Relaxed point defects in PaCuY2O6 (R-3m)

Each is one defect in a periodic cell, named by the atoms that it adds and removes. Nearby atoms may have rearranged, and its site needn't be the most stable one. Unless it was free, the lattice is the bulk crystal's, which may come from another functional.

Y in place of one O atom (Cu7O41Pa7Y15, charge +4, atomic moments summing to 0.8 μB), loosely relaxed in r2SCAN:
70
Lattice="-9.4097 3.2596 0 -1.8819 9.7788 0 -1.8819 -1.0865 -11.5936" pbc="T T T"
O -3.754 -0.039 -10.955
O -9.394 3.245 -10.955
O -11.317 6.484 -10.953
O -7.399 6.415 -10.864
O -9.419 9.763 -10.947
O -5.63 3.416 -10.799
O -3.895 6.41 -10.841
O -7.554 8.707 -9.462
O -3.77 2.141 -9.389
O -7.528 2.19 -9.394
O -9.455 5.417 -9.441
O -11.273 8.645 -9.437
O -3.708 8.713 -9.437
Y -9.463 3.263 -8.584
Y -11.279 6.441 -8.589
Y -3.516 6.634 -8.612
Y -7.772 6.654 -8.637
Y -9.394 9.779 -8.552
Y -5.643 3.036 -8.481
Y -5.624 9.74 -8.514
O -5.644 7.219 -7.908
O -1.863 1.082 -7.654
O -5.646 1.025 -7.627
O -7.196 4.641 -7.552
O -9.489 7.615 -7.637
O -11.229 10.916 -7.629
O -4.129 4.634 -7.545
Y -5.67 5.925 -6.271
Cu -2.081 0.917 -5.841
Cu -7.698 4.165 -5.838
Cu -3.622 4.165 -5.833
Cu -9.442 7.578 -5.835
Cu -7.302 10.654 -5.81
Cu -11.264 10.882 -5.824
Cu -5.631 8.826 -5.541
O -5.721 7.206 -4.475
O -7.549 4.25 -4.055
O -1.865 1.066 -4.028
O -3.748 4.223 -4.048
O -9.42 7.555 -4.04
O -11.254 10.811 -4.029
O -7.531 10.821 -4.008
Y -1.862 5.36 -3.171
Y -3.664 8.705 -3.17
Y -3.761 2.08 -3.112
Y -9.434 5.402 -3.131
Y -7.575 8.654 -3.135
Y -9.389 11.872 -3.113
Y -5.68 5.303 -3.032
O -3.815 6.491 -2.347
O -9.398 3.224 -2.232
O -5.665 3.185 -2.172
O -1.882 3.208 -2.195
O -7.501 6.488 -2.241
O -9.372 9.706 -2.209
O -5.644 9.665 -2.248
O -5.628 5.388 -0.764
O -1.908 5.42 -0.808
O -3.742 8.644 -0.796
O -3.762 2.169 -0.678
O -9.399 5.406 -0.728
O -7.493 8.633 -0.665
O -9.463 11.891 -0.671
Pa -3.758 6.491 -0.242
Pa -7.524 6.477 -0.076
Pa -5.628 9.748 -0.06
Pa -1.898 9.759 -0.059
Pa -5.647 3.228 -0.004
Pa -1.887 3.237 -0.042
Pa -9.406 9.732 -0.044

Y in place of one Cu atom (Cu6O42Pa7Y15, charge +2), loosely relaxed in r2SCAN:
70
Lattice="-9.4097 3.2596 0 -1.8819 9.7788 0 -1.8819 -1.0865 -11.5936" pbc="T T T"
Pa -7.516 2.154 -11.591
Pa -9.404 5.406 -11.567
Pa -5.648 5.411 -11.581
Pa -11.305 8.688 -11.568
Pa -13.154 11.928 -11.592
O -3.75 0.008 -10.968
O -9.399 3.24 -10.876
O -5.643 3.258 -10.9
O -11.298 6.51 -10.897
O -7.528 6.489 -10.894
O -3.755 6.49 -10.881
O -9.414 9.767 -10.895
O -7.504 2.151 -9.388
O -3.757 2.189 -9.438
O -9.42 5.424 -9.376
O -5.642 5.436 -9.374
O -11.284 8.677 -9.37
O -7.502 8.684 -9.435
O -3.775 8.676 -9.419
Y -3.744 0.068 -8.742
Y -9.386 3.23 -8.502
Y -5.638 3.273 -8.517
Y -11.297 6.526 -8.513
Y -7.538 6.492 -8.53
Y -3.756 6.503 -8.502
Y -9.403 9.766 -8.516
O -5.58 1.021 -7.588
O -1.922 1.039 -7.605
O -7.521 4.331 -7.603
O -3.756 4.33 -7.593
O -9.351 7.615 -7.575
O -11.3 10.859 -7.585
O -5.652 7.677 -7.5
Cu -1.91 1.01 -5.82
Cu -5.734 1.147 -5.809
Cu -7.529 4.288 -5.803
Cu -3.757 4.299 -5.793
Cu -9.29 7.656 -5.78
Y -5.853 8.732 -5.754
Cu -11.312 10.873 -5.784
O -5.668 7.632 -4.061
O -1.958 0.969 -4.035
O -7.531 4.323 -4.002
O -3.768 4.32 -3.993
O -9.384 7.594 -3.988
O -11.298 10.847 -3.982
O -7.475 10.751 -4.03
Y -7.534 2.16 -3.075
Y -3.767 2.162 -3.067
Y -9.377 5.414 -3.081
Y -5.646 5.393 -3.082
Y -1.898 5.416 -3.1
Y -3.701 8.655 -2.971
Y -7.617 8.662 -2.917
O -9.397 3.247 -2.197
O -5.655 3.227 -2.214
O -1.865 3.221 -2.233
O -7.52 6.496 -2.187
O -3.782 6.496 -2.195
O -5.656 9.738 -2.157
O -9.421 9.779 -2.174
O -3.767 2.171 -0.707
O -9.384 5.421 -0.702
O -5.648 5.403 -0.695
O -1.887 5.417 -0.716
O -7.548 8.669 -0.653
O -3.744 8.663 -0.672
O -9.409 11.945 -0.688
Pa -1.879 3.264 -0.049
Pa -5.65 9.762 -0.004

Y in place of one Cu atom (Cu6O42Pa7Y15, charge +1, atomic moments summing to 0.6 μB), loosely relaxed in r2SCAN:
70
Lattice="-9.4097 3.2596 0 -1.8819 9.7788 0 -1.8819 -1.0865 -11.5936" pbc="T T T"
Pa -7.519 2.159 -11.586
Pa -9.414 5.409 -11.575
Pa -5.65 5.414 -11.585
Pa -11.299 8.682 -11.568
O -3.757 0.005 -10.953
O -9.402 3.241 -10.884
O -5.644 3.254 -10.904
O -11.293 6.51 -10.896
O -7.533 6.5 -10.901
O -3.759 6.5 -10.885
O -9.414 9.767 -10.898
O -7.512 2.155 -9.389
O -3.762 2.187 -9.435
O -9.417 5.417 -9.387
O -5.646 5.423 -9.393
O -11.289 8.683 -9.383
O -7.514 8.69 -9.436
O -3.77 8.687 -9.421
Y -3.752 0.064 -8.714
Y -9.398 3.236 -8.499
Y -5.642 3.268 -8.511
Y -11.283 6.525 -8.492
Y -7.541 6.502 -8.527
Y -3.757 6.506 -8.507
Y -9.406 9.763 -8.502
O -5.592 1.05 -7.604
O -1.918 1.06 -7.608
O -7.526 4.336 -7.601
O -3.764 4.339 -7.594
O -9.392 7.599 -7.598
O -5.648 7.616 -7.582
O -11.29 10.858 -7.596
Cu -1.905 1.02 -5.807
Cu -7.534 4.317 -5.799
Cu -3.771 4.325 -5.79
Cu -9.283 7.633 -5.782
Y -5.757 8.582 -5.751
Cu -11.342 10.888 -5.785
Cu -7.549 10.863 -5.807
O -1.918 1.031 -4.004
O -7.53 4.329 -3.997
O -3.775 4.328 -3.986
O -9.425 7.586 -3.969
O -5.645 7.563 -3.987
O -11.278 10.849 -3.975
O -7.493 10.808 -4.009
Y -7.524 2.163 -3.081
Y -3.767 2.158 -3.077
Y -9.4 5.421 -3.091
Y -5.649 5.404 -3.068
Y -1.896 5.417 -3.101
Y -7.621 8.657 -2.977
Y -3.693 8.661 -3.002
O -9.392 3.248 -2.194
O -5.653 3.234 -2.193
O -1.879 3.236 -2.209
O -7.538 6.497 -2.181
O -3.764 6.498 -2.181
O -5.654 9.744 -2.175
O -9.416 9.777 -2.175
O -3.768 2.167 -0.703
O -9.399 5.42 -0.699
O -5.651 5.412 -0.691
O -1.881 5.422 -0.703
O -7.547 8.673 -0.673
O -3.745 8.672 -0.679
O -9.409 11.941 -0.686
Pa -1.878 3.266 -0.037
Pa -5.652 9.764 -0.019
Pa -11.275 13.023 -0.002

Cu in place of one O atom (Cu8O41Pa7Y14, charge +1), loosely relaxed in r2SCAN:
70
Lattice="-9.4097 3.2596 0 -1.8819 9.7788 0 -1.8819 -1.0865 -11.5936" pbc="T T T"
Pa -5.649 5.451 -11.59
O -3.759 0.029 -10.906
O -9.446 3.248 -10.885
O -5.643 3.29 -10.896
O -11.291 6.52 -10.919
O -7.559 6.521 -10.91
O -3.739 6.523 -10.914
O -9.38 9.763 -10.881
O -7.538 2.171 -9.427
O -3.759 2.182 -9.409
O -9.433 5.418 -9.4
O -5.648 5.515 -9.365
O -11.28 8.678 -9.409
O -7.439 8.65 -9.339
O -3.837 8.655 -9.336
Y -5.666 3.213 -8.573
Y -7.661 6.5 -8.565
Y -3.629 6.505 -8.567
Y -3.756 0.121 -8.545
Y -9.432 3.235 -8.513
Y -11.288 6.517 -8.522
Y -9.381 9.772 -8.505
O -5.643 1.109 -7.627
O -1.881 1.106 -7.612
O -7.501 4.325 -7.606
O -3.819 4.338 -7.593
O -9.445 7.605 -7.617
O -11.242 10.861 -7.62
Cu -5.638 5.55 -6.784
Cu -5.623 7.593 -5.856
Cu -5.626 1.087 -5.817
Cu -1.895 1.078 -5.807
Cu -7.529 4.334 -5.794
Cu -3.767 4.335 -5.778
Cu -9.411 7.613 -5.808
Cu -11.297 10.88 -5.811
O -1.886 1.093 -4.005
O -7.547 4.346 -3.996
O -3.75 4.359 -3.981
O -9.407 7.618 -4.006
O -5.641 7.702 -3.983
O -11.305 10.881 -4.006
O -7.521 10.878 -4.013
Y -7.53 2.182 -3.098
Y -3.77 2.184 -3.09
Y -9.417 5.443 -3.102
Y -5.645 5.471 -3.117
Y -1.876 5.454 -3.096
Y -7.513 8.708 -3.108
Y -3.776 8.707 -3.094
O -9.407 3.261 -2.176
O -5.651 3.28 -2.197
O -1.882 3.27 -2.205
O -7.528 6.522 -2.21
O -3.772 6.531 -2.176
O -9.408 9.797 -2.201
O -5.641 9.82 -2.162
O -3.767 2.197 -0.686
O -9.411 5.437 -0.712
O -5.659 5.438 -0.689
O -1.881 5.443 -0.702
O -7.527 8.698 -0.712
O -3.767 8.701 -0.675
O -9.396 11.956 -0.691
Pa -0.012 0.002 -0.009
Pa -5.648 3.269 -0.022
Pa -1.88 3.274 -0.048
Pa -7.539 6.518 -0.041
Pa -9.398 9.777 -0.036
Pa -5.635 9.788 0

Cu in place of one O atom (Cu8O41Pa7Y14, charge +3), loosely relaxed in r2SCAN:
70
Lattice="-9.4097 3.2596 0 -1.8819 9.7788 0 -1.8819 -1.0865 -11.5936" pbc="T T T"
O -5.644 3.259 -10.961
O -11.283 6.487 -10.94
O -7.502 6.546 -10.939
O -9.444 9.791 -10.936
O -3.609 -0.096 -10.798
O -9.575 3.175 -10.796
O -3.755 6.7 -10.797
O -7.51 2.187 -9.427
O -3.78 2.181 -9.427
O -5.643 5.412 -9.429
O -9.349 5.459 -9.418
O -11.297 8.63 -9.417
O -7.584 8.731 -9.42
Y -5.643 3.259 -8.565
Y -11.244 6.497 -8.57
Y -7.529 6.57 -8.573
Y -9.451 9.756 -8.57
Y -3.996 0.132 -8.507
Y -9.175 3.396 -8.502
Y -3.764 6.25 -8.5
O -1.874 0.857 -7.715
O -5.45 7.727 -7.718
O -11.503 10.98 -7.712
O -5.747 1.114 -7.62
O -3.735 4.239 -7.618
O -7.446 4.424 -7.62
O -9.408 7.609 -7.635
Cu -3.764 8.697 -6.907
Cu -1.888 1.08 -5.879
Cu -5.639 7.614 -5.882
Cu -11.316 10.858 -5.877
Cu -3.749 4.289 -5.812
Cu -7.468 4.389 -5.815
Cu -9.417 7.612 -5.832
Cu -7.568 10.875 -5.816
O -1.901 1.141 -4.085
O -5.681 7.581 -4.085
O -11.267 10.823 -4.082
O -3.765 4.343 -4.02
O -7.5 4.354 -4.022
O -9.419 7.617 -4.03
O -7.519 10.869 -4.023
Y -7.503 2.161 -3.178
Y -9.405 5.465 -3.187
Y -3.793 8.677 -3.203
Y -3.756 2.18 -3.121
Y -5.644 5.421 -3.119
Y -1.892 5.432 -3.125
Y -7.534 8.696 -3.125
O -9.429 3.25 -2.348
O -5.609 3.255 -2.186
O -1.891 3.289 -2.187
O -7.518 6.535 -2.21
O -3.786 6.512 -2.206
O -9.411 9.768 -2.209
O -5.641 9.772 -2.228
O -9.406 5.411 -0.806
O -3.748 8.698 -0.801
O -9.427 11.968 -0.802
O -3.719 2.132 -0.66
O -5.698 5.416 -0.662
O -1.878 5.491 -0.659
O -7.526 8.699 -0.701
Pa -9.415 3.257 -0.244
Pa -9.41 9.793 -0.052
Pa -5.631 9.766 -0.055
Pa -5.652 3.257 -0.034
Pa -1.87 3.255 -0.033
Pa -7.538 6.517 -0.049
Pa -3.77 6.534 -0.039

Cu in place of one O atom (Cu8O41Pa7Y14, charge -1), loosely relaxed in r2SCAN:
70
Lattice="-9.4097 3.2596 0 -1.8819 9.7788 0 -1.8819 -1.0865 -11.5936" pbc="T T T"
Pa -7.513 8.676 -11.587
Pa -3.779 8.664 -11.589
O -3.764 0.001 -10.929
O -9.459 3.226 -10.892
O -5.65 3.29 -10.884
O -11.281 6.502 -10.933
O -7.545 6.5 -10.92
O -3.744 6.482 -10.92
O -9.369 9.74 -10.891
O -7.548 2.147 -9.452
O -3.765 2.177 -9.441
O -9.402 5.403 -9.436
O -5.647 5.513 -9.365
O -11.264 8.675 -9.429
O -7.436 8.621 -9.344
O -3.869 8.598 -9.347
Y -3.778 0.119 -8.482
Y -9.45 3.208 -8.514
Y -5.666 3.281 -8.497
Y -7.62 6.433 -8.525
Y -3.658 6.417 -8.52
Y -11.276 6.489 -8.527
Y -9.349 9.773 -8.512
O -1.855 1.112 -7.654
O -5.682 1.166 -7.651
O -7.618 4.251 -7.66
O -3.694 4.252 -7.66
O -9.424 7.581 -7.628
O -11.25 10.815 -7.623
Cu -5.629 6.281 -6.224
Cu -5.689 8.581 -5.859
Cu -2.187 0.845 -5.83
Cu -7.353 4.47 -5.844
Cu -3.947 4.472 -5.836
Cu -9.349 7.6 -5.82
Cu -7.213 10.614 -5.824
Cu -11.339 10.83 -5.817
O -1.886 1.071 -4.006
O -7.548 4.324 -4.019
O -3.75 4.334 -4.007
O -9.402 7.593 -4.017
O -11.304 10.851 -4.012
O -7.531 10.878 -3.994
O -5.64 7.636 -3.918
Y -5.646 5.459 -3.189
Y -7.514 2.17 -3.114
Y -3.772 2.165 -3.116
Y -9.426 5.397 -3.119
Y -1.884 5.416 -3.106
Y -7.496 8.69 -3.143
Y -3.789 8.685 -3.116
O -9.399 3.237 -2.177
O -1.878 3.25 -2.211
O -5.652 3.261 -2.192
O -7.553 6.489 -2.215
O -3.752 6.497 -2.185
O -9.419 9.774 -2.209
O -5.633 9.809 -2.164
O -3.766 2.187 -0.686
O -9.419 5.41 -0.712
O -5.66 5.421 -0.69
O -1.879 5.414 -0.71
O -7.518 8.678 -0.727
O -3.764 8.672 -0.687
O -9.395 11.928 -0.691
Pa -7.533 6.496 -0.051
Pa -5.647 3.254 -0.016
Pa -1.886 3.254 -0.029
Pa -3.769 6.511 -0.007
Pa -9.392 9.757 -0.038

Cu in place of one O atom (Cu8O41Pa7Y14, charge +2, atomic moments summing to 0.7 μB), relaxed in r2SCAN:
70
Lattice="-9.4097 3.2596 0 -1.8819 9.7788 0 -1.8819 -1.0865 -11.5936" pbc="T T T"
Pa -5.652 5.455 -11.585
O -3.755 0.046 -10.91
O -9.452 3.248 -10.881
O -5.649 3.302 -10.893
O -11.289 6.523 -10.93
O -7.562 6.518 -10.914
O -3.739 6.518 -10.911
O -9.374 9.765 -10.872
O -7.542 2.187 -9.412
O -3.761 2.222 -9.41
O -9.445 5.415 -9.401
O -11.268 8.672 -9.407
O -5.653 5.559 -9.313
O -7.418 8.649 -9.327
O -3.852 8.652 -9.318
Y -3.755 0.184 -8.579
Y -5.675 3.213 -8.585
Y -7.702 6.49 -8.601
Y -3.59 6.488 -8.6
Y -9.453 3.227 -8.512
Y -11.28 6.518 -8.524
Y -9.368 9.777 -8.499
O -5.635 1.122 -7.626
O -1.887 1.116 -7.611
O -7.486 4.372 -7.577
O -3.84 4.384 -7.567
O -9.441 7.606 -7.616
O -11.244 10.86 -7.618
Cu -5.646 5.433 -6.766
Cu -5.619 1.093 -5.818
Cu -1.897 1.075 -5.807
Cu -7.56 4.355 -5.771
Cu -3.742 4.363 -5.761
Cu -9.415 7.612 -5.81
Cu -5.568 7.559 -5.847
Cu -11.307 10.874 -5.812
O -1.883 1.086 -4.006
O -7.553 4.339 -3.982
O -3.747 4.353 -3.972
O -9.412 7.617 -4.01
O -5.636 7.653 -4.044
O -11.307 10.877 -4.01
O -7.52 10.874 -4.017
Y -7.53 2.175 -3.097
Y -3.768 2.166 -3.095
Y -9.42 5.443 -3.111
Y -5.643 5.432 -3.09
Y -1.882 5.457 -3.103
Y -7.534 8.712 -3.113
Y -3.75 8.711 -3.089
O -9.414 3.253 -2.174
O -5.65 3.269 -2.195
O -1.882 3.271 -2.21
O -7.517 6.531 -2.221
O -3.786 6.541 -2.169
O -9.404 9.789 -2.212
O -5.636 9.787 -2.175
O -3.766 2.193 -0.694
O -9.41 5.438 -0.727
O -5.662 5.432 -0.689
O -1.886 5.453 -0.714
O -7.524 8.702 -0.717
O -3.764 8.705 -0.663
O -9.398 11.95 -0.692
Pa -1.88 3.288 -0.057
Pa -7.544 6.516 -0.052
Pa -0.005 0.004 -0.004
Pa -5.655 3.263 -0.014
Pa -9.39 9.777 -0.041
Pa -5.638 9.79 0.001

Cu in place of one Y atom (Cu8O42Pa7Y13, charge -2), loosely relaxed in r2SCAN:
70
Lattice="-9.4097 3.2596 0 -1.8819 9.7788 0 -1.8819 -1.0865 -11.5936" pbc="T T T"
Pa -7.525 2.176 -11.584
Pa -3.763 2.196 -11.551
Pa -9.418 5.435 -11.575
Pa -11.285 8.693 -11.565
O -3.769 0.043 -10.874
O -9.416 3.255 -10.874
O -5.65 3.285 -10.869
O -7.556 6.509 -10.886
O -3.734 6.513 -10.873
O -9.402 9.783 -10.874
O -11.288 6.529 -10.831
O -7.522 2.181 -9.388
O -3.777 2.199 -9.353
O -9.407 5.438 -9.37
O -5.646 5.454 -9.39
O -11.278 8.698 -9.362
O -7.528 8.693 -9.403
O -3.775 8.692 -9.403
Y -9.422 3.264 -8.517
Y -5.649 3.288 -8.507
Y -11.286 6.529 -8.484
Y -7.521 6.535 -8.521
Y -3.766 6.532 -8.518
Y -9.401 9.781 -8.506
Y -5.649 9.778 -8.524
O -5.651 1.095 -7.61
O -1.886 1.066 -7.646
O -7.527 4.355 -7.608
O -3.767 4.37 -7.582
O -9.394 7.615 -7.577
O -5.649 7.622 -7.618
O -11.286 10.885 -7.626
Cu -1.886 1.27 -5.855
Cu -5.668 1.099 -5.807
Cu -7.511 4.354 -5.806
Cu -3.768 4.361 -5.775
Cu -9.393 7.623 -5.768
Cu -5.662 7.566 -5.817
Cu -11.277 10.832 -5.823
O -1.882 1.541 -4.105
Cu -3.767 7.72 -4.056
O -7.519 4.343 -4.009
O -3.776 4.338 -3.973
O -5.684 7.523 -4.015
O -9.39 7.631 -3.963
O -11.257 10.782 -4.019
O -7.546 10.877 -4.011
Y -3.739 2.149 -3.082
Y -7.57 2.18 -3.059
Y -9.439 5.42 -3.079
Y -7.491 8.716 -3.055
Y -5.654 5.406 -3.039
Y -1.87 5.41 -3.037
O -5.674 3.253 -2.172
O -7.52 6.529 -2.171
O -9.4 9.789 -2.17
O -1.88 3.3 -2.116
O -9.268 3.354 -2.111
O -3.762 6.371 -2.113
O -5.781 9.87 -2.112
O -3.762 2.224 -0.65
O -5.678 5.418 -0.659
O -7.557 8.674 -0.659
O -9.388 11.931 -0.655
O -1.846 5.442 -0.644
O -9.414 5.478 -0.649
O -3.763 8.7 -0.561
Pa -3.764 6.547 -0.014
Pa -5.63 9.783 -0.034
Pa -1.902 9.78 -0.027

Cu in place of one Y atom (Cu8O42Pa7Y13, charge -1, atomic moments summing to 1 μB), loosely relaxed in r2SCAN:
70
Lattice="-9.4097 3.2596 0 -1.8819 9.7788 0 -1.8819 -1.0865 -11.5936" pbc="T T T"
Pa -7.52 2.178 -11.575
Pa -3.773 2.195 -11.552
Pa -9.412 5.432 -11.589
Pa -11.285 8.699 -11.567
O -3.767 0.043 -10.88
O -9.401 3.266 -10.889
O -5.652 3.302 -10.868
O -7.55 6.504 -10.895
O -3.743 6.502 -10.88
O -9.399 9.779 -10.875
O -11.299 6.539 -10.849
O -7.525 2.176 -9.383
O -3.776 2.203 -9.359
O -9.412 5.445 -9.384
O -5.647 5.466 -9.395
O -11.28 8.703 -9.363
O -7.52 8.685 -9.397
O -3.767 8.688 -9.409
Y -9.42 3.271 -8.528
Y -5.648 3.285 -8.504
Y -11.29 6.53 -8.486
Y -7.535 6.53 -8.529
Y -3.762 6.528 -8.528
Y -9.388 9.777 -8.515
Y -5.645 9.789 -8.533
O -5.648 1.094 -7.607
O -1.881 1.064 -7.648
O -7.529 4.36 -7.613
O -3.769 4.375 -7.579
O -9.398 7.616 -7.578
O -5.636 7.626 -7.593
O -11.295 10.888 -7.594
Cu -1.881 1.263 -5.859
Cu -5.666 1.095 -5.805
Cu -7.516 4.347 -5.813
Cu -3.769 4.37 -5.772
Cu -9.398 7.617 -5.773
Cu -5.591 7.585 -5.804
Cu -11.346 10.849 -5.805
O -1.884 1.512 -4.108
O -7.523 4.331 -4.015
O -3.776 4.355 -3.968
O -5.648 7.525 -4.011
O -9.387 7.625 -3.97
O -11.297 10.782 -4.01
O -7.553 10.869 -4.009
Cu -3.767 7.696 -3.8
Y -3.739 2.143 -3.086
Y -9.442 5.405 -3.078
Y -7.555 2.182 -3.038
Y -5.686 5.36 -3.042
Y -1.842 5.359 -3.037
Y -7.505 8.725 -3.039
O -5.678 3.241 -2.177
O -7.52 6.524 -2.184
O -3.762 6.497 -2.229
O -9.404 9.784 -2.18
O -9.279 3.337 -2.117
O -1.877 3.282 -2.124
O -5.769 9.86 -2.119
O -3.765 2.222 -0.652
O -5.64 5.428 -0.698
O -1.88 5.453 -0.678
O -7.557 8.675 -0.666
O -9.386 11.93 -0.654
O -9.414 5.479 -0.65
O -3.762 8.692 -0.555
Pa -0.014 0.006 -0.026
Pa -3.768 6.56 -0.015
Pa -5.629 9.787 -0.029

Cu in place of one Pa atom (Cu8O42Pa6Y14, charge -4), loosely relaxed in r2SCAN:
70
Lattice="-9.4097 3.2596 0 -1.8819 9.7788 0 -1.8819 -1.0865 -11.5936" pbc="T T T"
Pa -9.461 5.377 -11.59
Pa -11.305 8.734 -11.586
Pa -7.498 8.682 -11.588
Cu -4.308 8.375 -11.102
O -5.661 3.259 -10.895
O -7.545 6.494 -10.87
O -11.314 6.555 -10.851
O -9.379 9.757 -10.851
O -3.878 0.081 -10.842
O -9.303 3.324 -10.848
O -3.742 6.377 -10.838
O -7.517 2.14 -9.367
O -3.765 2.2 -9.359
O -5.668 5.428 -9.373
O -9.449 5.453 -9.362
O -7.521 8.653 -9.356
O -11.255 8.71 -9.34
O -3.766 8.691 -9.216
Y -9.457 3.232 -8.586
Y -5.654 3.256 -8.55
Y -11.304 6.54 -8.528
Y -7.54 6.497 -8.533
Y -3.757 6.555 -8.543
Y -9.386 9.77 -8.52
Y -5.612 9.764 -8.542
O -5.629 1.087 -7.579
O -1.891 1.142 -7.588
O -7.537 4.327 -7.62
O -3.779 4.359 -7.595
O -9.402 7.598 -7.567
O -5.691 7.566 -7.564
O -11.24 10.845 -7.584
Cu -1.943 1.132 -5.8
Cu -3.774 4.347 -5.801
Cu -7.501 4.36 -5.823
Cu -9.407 7.602 -5.771
Cu -5.679 7.59 -5.77
Cu -11.266 10.806 -5.796
Cu -7.524 10.852 -5.779
O -1.987 1.114 -4.014
O -3.776 4.343 -4.006
O -7.467 4.396 -4.034
O -9.41 7.598 -3.977
O -5.664 7.616 -3.977
O -11.298 10.769 -4.011
O -7.544 10.846 -3.983
Y -3.808 2.17 -3.06
Y -1.876 5.403 -3.062
Y -5.646 5.453 -3.067
Y -7.603 2.208 -2.996
Y -9.423 5.352 -2.995
Y -7.539 8.685 -3.042
Y -3.703 8.727 -3.027
O -9.417 3.257 -2.457
O -1.927 3.228 -2.225
O -5.672 3.296 -2.227
O -7.521 6.507 -2.213
O -3.739 6.507 -2.217
O -9.426 9.756 -2.211
O -5.664 9.787 -2.199
O -3.816 2.173 -0.732
O -1.883 5.397 -0.739
O -9.426 5.546 -0.715
O -5.633 5.452 -0.737
O -7.535 8.682 -0.697
O -3.817 8.657 -0.742
O -9.317 11.888 -0.714
Pa -1.871 3.217 -0.005
Pa -5.721 3.26 -0.003
Pa -3.745 6.539 -0.009

Cu in place of one Pa atom (Cu8O42Pa6Y14, charge -3, atomic moments summing to 1 μB), loosely relaxed in r2SCAN:
70
Lattice="-9.4097 3.2596 0 -1.8819 9.7788 0 -1.8819 -1.0865 -11.5936" pbc="T T T"
Pa -7.527 8.677 -11.591
Cu -4.383 8.331 -11.025
O -5.66 3.254 -10.9
O -7.54 6.5 -10.884
O -11.317 6.553 -10.854
O -3.783 -0.004 -10.845
O -9.305 3.324 -10.847
O -3.771 6.502 -10.847
O -9.393 9.753 -10.844
O -7.518 2.138 -9.365
O -3.776 2.171 -9.378
O -5.659 5.423 -9.391
O -9.444 5.456 -9.364
O -11.292 8.708 -9.358
O -7.524 8.667 -9.372
O -3.778 8.683 -9.259
Y -9.44 3.241 -8.588
Y -5.661 3.246 -8.542
Y -11.303 6.531 -8.528
Y -7.545 6.502 -8.525
Y -3.758 6.528 -8.508
Y -9.406 9.769 -8.512
Y -5.634 9.778 -8.504
O -5.646 1.083 -7.577
O -1.894 1.116 -7.595
O -7.532 4.337 -7.627
O -3.784 4.337 -7.6
O -9.413 7.6 -7.578
O -5.685 7.573 -7.575
O -11.272 10.851 -7.593
Cu -1.943 1.126 -5.802
Cu -3.775 4.337 -5.802
Cu -7.49 4.366 -5.828
Cu -9.412 7.607 -5.778
Cu -5.678 7.594 -5.778
Cu -11.285 10.809 -5.802
Cu -7.521 10.848 -5.775
O -1.98 1.126 -4.012
O -3.768 4.346 -4.006
O -7.453 4.394 -4.038
O -9.414 7.608 -3.983
O -5.66 7.617 -3.985
O -11.299 10.773 -4.014
O -7.524 10.841 -3.978
Y -3.8 2.172 -3.06
Y -1.875 5.412 -3.071
Y -5.643 5.453 -3.083
Y -7.536 8.68 -3.057
Y -7.594 2.213 -3.009
Y -9.411 5.355 -3.01
Y -3.684 8.742 -3.035
O -9.405 3.263 -2.464
O -1.928 3.249 -2.204
O -5.649 3.291 -2.216
O -7.515 6.51 -2.213
O -3.745 6.521 -2.202
O -9.431 9.75 -2.205
O -5.654 9.774 -2.182
O -3.786 2.151 -0.688
O -5.632 5.448 -0.736
O -1.89 5.425 -0.695
O -9.428 5.553 -0.728
O -7.544 8.692 -0.693
O -3.774 8.683 -0.714
O -9.306 11.881 -0.728
Pa -1.851 3.212 -0.006
Pa -5.722 3.257 -0.003
Pa -7.583 6.464 -0.003
Pa -3.765 6.519 -0.015
Pa -9.425 9.832 0

Pa in place of one O atom (Cu7O41Pa8Y14, charge +1), loosely relaxed in r2SCAN:
70
Lattice="-9.4097 3.2596 0 -1.8819 9.7788 0 -1.8819 -1.0865 -11.5936" pbc="T T T"
O -3.751 -0.088 -10.967
O -7.458 6.573 -10.959
O -5.635 3.227 -10.947
O -9.376 3.292 -10.94
O -11.289 6.515 -10.914
O -3.839 6.552 -10.947
O -9.451 9.784 -10.937
Pa -5.649 7.605 -9.855
O -7.519 2.175 -9.454
O -3.788 2.152 -9.387
O -9.374 5.438 -9.391
O -11.306 8.708 -9.391
O -5.674 5.429 -9.251
O -7.513 8.724 -9.259
O -3.748 8.662 -9.259
Y -9.422 3.206 -8.592
Y -5.687 3.301 -8.576
Y -11.293 6.519 -8.606
Y -9.352 9.795 -8.585
Y -3.783 0.33 -8.165
Y -7.808 6.346 -8.162
Y -3.47 6.361 -8.172
O -1.809 1.185 -7.608
O -3.708 4.239 -7.559
O -9.531 7.617 -7.569
O -5.651 7.611 -7.621
O -11.143 10.859 -7.582
O -5.715 1.213 -7.543
O -7.609 4.228 -7.546
Cu -5.699 1.156 -5.752
Cu -1.826 1.185 -5.822
Cu -7.58 4.259 -5.755
Cu -3.729 4.282 -5.766
Cu -9.496 7.619 -5.777
Cu -5.678 7.593 -5.838
Cu -11.16 10.861 -5.799
O -5.686 7.583 -4.07
O -1.873 1.137 -4.048
O -7.546 4.332 -3.973
O -3.762 4.356 -3.982
O -9.418 7.61 -3.995
O -11.246 10.846 -4.03
O -7.523 10.854 -3.972
Y -3.758 8.697 -3.31
Y -7.518 2.152 -3.108
Y -3.749 2.188 -3.129
Y -5.669 5.429 -3.133
Y -1.871 5.433 -3.117
Y -9.415 5.452 -3.118
Y -7.543 8.677 -3.128
O -9.51 3.213 -2.277
O -3.763 6.629 -2.29
O -5.556 9.714 -2.295
O -1.879 3.24 -2.235
O -5.644 3.26 -2.244
O -7.506 6.537 -2.244
O -9.426 9.779 -2.231
O -3.777 2.183 -0.791
O -5.648 5.414 -0.797
O -1.868 5.391 -0.782
O -9.372 5.471 -0.788
O -7.571 8.7 -0.783
O -9.392 11.949 -0.786
Pa -5.743 9.829 -0.152
Pa -9.311 3.323 -0.142
Pa -5.642 3.261 -0.062
Pa -3.762 6.412 -0.148
Pa -1.867 3.208 -0.048
Pa -7.489 6.559 -0.047
Pa -9.462 9.792 -0.047
